Relaxed point defects in TlTb5Te4 (I4/m)

Each is one defect in a periodic cell, named by the atoms that it adds and removes. Nearby atoms may have rearranged, and its site needn't be the most stable one. Unless it was free, the lattice is the bulk crystal's, which may come from another functional.

One interstitial Cu atom (CuTb35Te28Tl7), relaxed in r2SCAN+rVV10 with the lattice free:
71
Lattice="-0.0008 -9.7565 -0.0018 9.7633 0.0008 -0.001 14.6415 -14.6294 21.5593" pbc="T T T"
Tl 9.766 -9.754 0.012
Tb 6.927 -8.797 0.008
Te 3.942 -7.827 0.023
Tb 0.959 -6.916 0.014
Te 7.837 -5.817 0.022
Tb 4.884 -4.878 0.038
Te 1.932 -3.936 0.018
Tb 8.808 -2.834 0.014
Te 5.825 -1.925 0.021
Tb 2.84 -0.955 0.039
Tb 5.837 -11.794 3.096
Te 2.954 -10.694 3.107
Tb 9.766 -9.754 3.089
Te 6.813 -8.811 3.081
Tb 3.927 -7.71 3.097
Te 10.705 -6.802 3.084
Tb 7.719 -5.827 3.096
Tl 4.882 -4.873 3.108
Tb 11.807 -3.918 3.093
Te 8.822 -2.945 3.097
Te 11.692 -13.688 6.172
Tb 8.803 -12.589 6.175
Te 5.822 -11.679 6.173
Tb 12.601 -10.711 6.178
Tl 9.762 -9.751 6.158
Tb 6.921 -8.791 6.152
Te 13.704 -7.827 6.171
Tb 10.731 -6.915 6.151
Te 7.839 -5.815 6.176
Tb 4.883 -4.875 6.182
Tb 9.759 -9.747 9.233
Te 6.811 -8.819 9.202
Te 10.703 -6.803 9.204
Tb 7.72 -15.587 9.261
Tl 14.647 -14.636 9.253
Tb 11.809 -13.676 9.253
Te 8.823 -12.697 9.253
Tb 15.594 -11.797 9.251
Te 12.711 -10.691 9.253
Tb 13.689 -7.712 9.254
Tb 10.854 -16.635 12.226
Tb 16.613 -8.865 12.232
Te 13.733 -17.598 12.332
Te 17.599 -15.573 12.343
Tb 14.636 -14.641 12.334
Te 11.694 -13.66 12.335
Tb 8.794 -12.602 12.329
Te 15.583 -11.722 12.337
Tb 12.636 -10.714 12.331
Tl 9.789 -9.766 12.324
Cu 18.57 -17.559 13.862
Te 16.587 -18.562 15.413
Tb 13.696 -17.466 15.419
Te 10.716 -16.549 15.417
Tl 14.613 -14.617 15.414
Tb 11.791 -13.661 15.418
Te 18.586 -12.697 15.419
Tb 15.609 -11.782 15.423
Te 12.753 -10.699 15.419
Tb 19.597 -19.594 15.497
Tb 17.439 -15.505 15.502
Te 15.593 -21.436 18.498
Tb 12.611 -20.472 18.509
Tl 19.533 -19.512 18.532
Tb 16.693 -18.55 18.493
Te 13.712 -17.584 18.499
Tb 20.501 -16.681 18.503
Te 17.602 -15.572 18.538
Tb 14.641 -14.624 18.504
Te 21.455 -13.69 18.495
Tb 18.572 -12.595 18.51
